Relaxed structures: I4/mcm TiSb2(101) on Fm-3m Cu(111)

3 cells of TiSb2(101) on 16 of Cu(111), with [10-1] along [2-1-1]; the film is strained by +0.8% and −1.0% in the plane and +0.5% along its normal. The learned potential PET-MAD placed the film on the substrate, for up to three pairs of terminations. DFT then relaxed up to 6 Å on each side of the interface, with the rest of the substrate held and the rest of the film rigid, and the same atoms of each slab alone.

The interface (96 Cu, 36 Sb and 18 Ti atoms), relaxed in r2SCAN+rVV10:
150
Lattice="-7.5718 4.3716 0 -8.8338 -6.5574 0 0 0 38.4" pbc="T T F"
Cu -11.357 -3.648 7.314
Cu -8.833 -3.648 7.314
Cu -6.309 -3.648 7.314
Cu -15.143 -1.462 7.314
Cu -12.619 -1.462 7.314
Cu -10.095 -1.462 7.314
Cu -7.571 -1.462 7.314
Cu -5.047 -1.462 7.314
Cu -2.523 -1.462 7.314
Cu -11.357 0.724 7.314
Cu -8.833 0.724 7.314
Cu -6.309 0.724 7.314
Cu -3.785 0.724 7.314
Cu -1.261 0.724 7.314
Cu -7.571 2.909 7.314
Cu -5.047 2.909 7.314
Cu -8.834 -5.106 9.341
Cu -12.62 -2.92 9.341
Cu -10.096 -2.92 9.341
Cu -7.572 -2.92 9.341
Cu -5.048 -2.92 9.341
Cu -13.882 -0.734 9.341
Cu -11.358 -0.734 9.341
Cu -8.834 -0.734 9.341
Cu -6.31 -0.734 9.341
Cu -3.786 -0.734 9.341
Cu -1.262 -0.734 9.341
Cu -10.096 1.452 9.341
Cu -7.572 1.452 9.341
Cu -5.048 1.452 9.341
Cu -2.524 1.452 9.341
Cu -6.31 3.638 9.341
Cu -12.615 -4.369 11.374
Cu -10.091 -4.369 11.374
Cu -7.567 -4.369 11.374
Cu -16.401 -2.184 11.374
Cu -13.877 -2.184 11.374
Cu -11.353 -2.184 11.374
Cu -8.829 -2.184 11.374
Cu -6.305 -2.184 11.374
Cu -3.781 -2.184 11.374
Cu -12.615 0.002 11.374
Cu -10.091 0.002 11.374
Cu -7.567 0.002 11.374
Cu -5.043 0.002 11.374
Cu -2.519 0.002 11.374
Cu -8.829 2.188 11.374
Cu -6.305 2.188 11.374
Cu -10.079 -5.831 13.417
Cu -13.877 -3.642 13.42
Cu -11.359 -3.637 13.41
Cu -8.828 -3.64 13.426
Cu -6.312 -3.636 13.415
Cu -15.125 -1.46 13.404
Cu -12.6 -1.454 13.439
Cu -2.515 -1.456 13.439
Cu -10.077 -1.448 13.425
Cu -5.042 -1.447 13.429
Cu -11.352 0.732 13.432
Cu -8.826 0.727 13.428
Cu -6.301 0.727 13.423
Cu -3.773 0.723 13.403
Cu -7.568 2.917 13.424
Cu -7.562 -1.452 13.46
Cu -10.115 -2.901 15.434
Cu -5.067 -2.893 15.447
Cu -13.876 -0.71 15.448
Cu -4.992 1.442 15.438
Cu -2.515 1.445 15.43
Cu -8.778 -5.126 15.454
Cu -15.142 -2.907 15.45
Cu -12.627 -2.918 15.473
Cu -7.596 -2.916 15.488
Cu -11.328 -0.718 15.506
Cu -8.826 -0.697 15.516
Cu -6.298 -0.698 15.518
Cu -3.774 -0.717 15.476
Cu -1.24 -0.707 15.49
Cu -10.083 1.457 15.473
Cu -7.557 1.457 15.466
Cu -10.033 -4.466 17.361
Cu -6.153 2.168 17.391
Cu -8.928 -2.152 17.496
Cu -3.778 -2.168 17.453
Cu -13.9 -2.147 17.499
Cu -11.441 -2.142 17.535
Cu -6.423 -2.136 17.517
Cu -12.646 -0.004 17.475
Cu -8.84 2.201 17.486
Cu -12.532 -4.392 17.562
Cu -7.579 -4.354 17.594
Cu -10.1 0.048 17.631
Cu -5.005 -0.012 17.582
Cu -2.494 -0.017 17.602
Cu -7.538 4.322 17.637
Cu -7.573 0.034 17.666
Sb -10.63 -3.491 19.557
Sb -5.102 -2.87 19.563
Sb -7.288 2.185 19.565
Ti -13.405 -3.184 19.859
Ti -7.893 -2.463 19.865
Ti -2.485 -1.767 19.851
Sb -7.572 -5.305 20.118
Sb -4.13 0.564 20.15
Sb -9.646 -0.212 20.272
Sb -12.101 -1.145 21.55
Sb -6.602 -0.398 21.507
Sb -1.157 0.323 21.502
Ti -11.802 -4.034 22.084
Ti -6.328 -3.307 22.077
Ti -8.437 1.802 22.102
Sb -9.146 -2.896 22.494
Sb -3.683 -2.151 22.495
Sb -5.798 2.951 22.48
Sb -7.369 -5.431 23.794
Sb -9.465 -0.331 23.798
Sb -3.999 0.405 23.793
Ti -10.196 -5 24.224
Ti -12.302 0.103 24.23
Ti -6.827 0.83 24.222
Sb -11.991 -2.753 24.678
Sb -6.522 -2.024 24.678
Sb -8.625 3.076 24.678
Sb -8.9 -3.025 25.97
Sb -3.432 -2.296 25.97
Sb -5.535 2.804 25.97
Ti -8.591 -5.884 26.435
Ti -10.694 -0.784 26.435
Ti -5.225 -0.056 26.435
Sb -13.524 -0.354 26.858
Sb -8.055 0.375 26.858
Sb -2.586 1.104 26.858
Sb -11.705 -2.891 28.154
Sb -6.237 -2.163 28.154
Sb -8.34 2.938 28.154
Ti -14.531 -2.514 28.55
Ti -9.062 -1.785 28.55
Ti -3.594 -1.056 28.55
Sb -8.766 -4.696 29.212
Sb -10.869 0.404 29.212
Sb -5.401 1.132 29.212
Sb -13.415 -0.544 30.507
Sb -7.947 0.185 30.507
Sb -2.478 0.913 30.507
Ti -12.963 -3.286 30.667
Ti -7.494 -2.557 30.667
Ti -9.597 2.543 30.667
Sb -10.222 -2.384 31.16
Sb -4.754 -1.656 31.16
Sb -6.857 3.444 31.16

The strained slab of I4/mcm TiSb2(101) alone (36 Sb and 18 Ti atoms), relaxed in r2SCAN+rVV10:
54
Lattice="-7.5718 4.3716 0 -8.8338 -6.5574 0 0 0 25.6" pbc="T T F"
Sb -10.646 -3.48 6.923
Sb -5.178 -2.751 6.923
Sb -7.281 2.349 6.923
Ti -13.341 -3.292 7.429
Ti -7.872 -2.564 7.429
Ti -9.976 2.536 7.429
Sb -7.419 -5.281 7.649
Sb -9.523 -0.181 7.649
Sb -4.054 0.548 7.649
Sb -12.06 -1.139 8.864
Sb -6.592 -0.41 8.864
Sb -1.123 0.319 8.864
Ti -11.761 -4.032 9.57
Ti -6.292 -3.303 9.57
Ti -8.396 1.797 9.57
Sb -9.131 -2.925 9.967
Sb -3.663 -2.197 9.967
Sb -5.766 2.903 9.967
Sb -14.877 -1.09 11.28
Sb -9.409 -0.362 11.28
Sb -3.94 0.367 11.28
Ti -10.138 -5.046 11.697
Ti -12.241 0.054 11.697
Ti -6.773 0.783 11.697
Sb -11.945 -2.797 12.156
Sb -6.477 -2.068 12.156
Sb -8.58 3.032 12.156
Sb -8.855 -3.069 13.448
Sb -3.386 -2.34 13.448
Sb -5.489 2.76 13.448
Ti -8.545 -5.928 13.913
Ti -10.648 -0.828 13.913
Ti -5.18 -0.099 13.913
Sb -13.478 -0.397 14.336
Sb -8.009 0.331 14.336
Sb -2.541 1.06 14.336
Sb -11.66 -2.935 15.633
Sb -6.191 -2.206 15.633
Sb -8.294 2.894 15.633
Ti -14.485 -2.558 16.029
Ti -9.017 -1.829 16.029
Ti -3.548 -1.1 16.029
Sb -8.72 -4.74 16.69
Sb -10.823 0.36 16.69
Sb -5.355 1.089 16.69
Sb -13.369 -0.588 17.985
Sb -7.901 0.141 17.985
Sb -2.432 0.87 17.985
Ti -12.917 -3.33 18.145
Ti -7.449 -2.601 18.145
Ti -9.552 2.499 18.145
Sb -10.177 -2.428 18.638
Sb -4.708 -1.7 18.638
Sb -6.811 3.401 18.638
